Rb2ZnSnTe4 (I-42m)

Rb2ZnSnTe4 was modelled from Rb2ZnGeTe4 (I-42m; itself a constructed crystal) by replacing Ge by Sn.

HSE06: hybrid DFT (our DFT code), gave the structure
r2SCAN: meta-GGA DFT (our DFT code), relaxed for itself
PET-OMAD-S: machine-learned potential, relaxed for itself
MS2: meta-GGA DFT (GPAW), at the HSE06 geometry

Computing times, on virtual CPUs of a shared AMD EPYC server
Method | k-points | One run
HSE06 (our DFT code) | 5×5×5 | 76 s on 6 CPUs
r2SCAN (our DFT code) | 5×5×5 | 80 s on 1 CPU
MS2 (GPAW) | 5×5×5 | not given
OFR2 (VASP) | 5×5×5 | not given
PBE0 (our DFT code) | 2×2×2 | 50 s on 1 CPU
PET-OMAD-S | n/a | under 1 s on 1 CPU
One run is the wall time to compute the 8-atom cell from scratch, at fixed geometry with those k-points, plus any analysis of its bands, orbitals and charges, which differs between methods. Semilocal runs correct the energies, forces and stresses of PBE0 (our DFT code) for a coarse k-mesh, and a single run's time leaves them out.

Spin-orbit coupling is left out of the properties listed below, though the crystal holds Te.

The crystal is tetragonal (I-42m). Its primitive cell in POSCAR format:
Rb2ZnSnTe4
1.0
-4.479 4.479 3.6294
4.479 -4.479 3.6294
4.479 4.479 -3.6294
Zn Sn Rb Te
1 1 2 4
Direct
0 0 0
0.5 0.5 0
0 0.5 0.5
0.5 0 0.5
0.9163 0.9163 0.3254
0.409 0.0837 0
0.591 0.591 0.6746
0.0837 0.409 0

Zn has 4 Te at 2.73 Å; Sn has 4 Te at 2.76 Å.

Band gap (eV): HSE06 gives 1.57, r2SCAN gives 1.08, MS2 gives 1.16
Formation energy (eV/atom): HSE06 gives −0.751, r2SCAN gives −0.786, PET-OMAD-S gives −0.607
Volume per atom (Å³): HSE06 gives 36.41, r2SCAN gives 36.00, PET-OMAD-S gives 33.89
Bulk modulus (GPa): PET-OMAD-S gives 18
Harmonic-mean electron mass (m_e): r2SCAN gives 0.365
Harmonic-mean hole mass (m_e): r2SCAN gives 0.71
Shear modulus (GPa): PET-OMAD-S gives 11

In HSE06 the gap is indirect. PBE0 typically makes a semiconductor's gap 0.5 eV too wide. The hybrid PBE0 in our DFT code disagrees on the band gap, giving 2.24 eV. Local-orbital LDA in the program CP2K disagrees on the band gap, giving 0.55 eV.

At 0 K, HSE06 finds no imaginary vibration at the zone centre.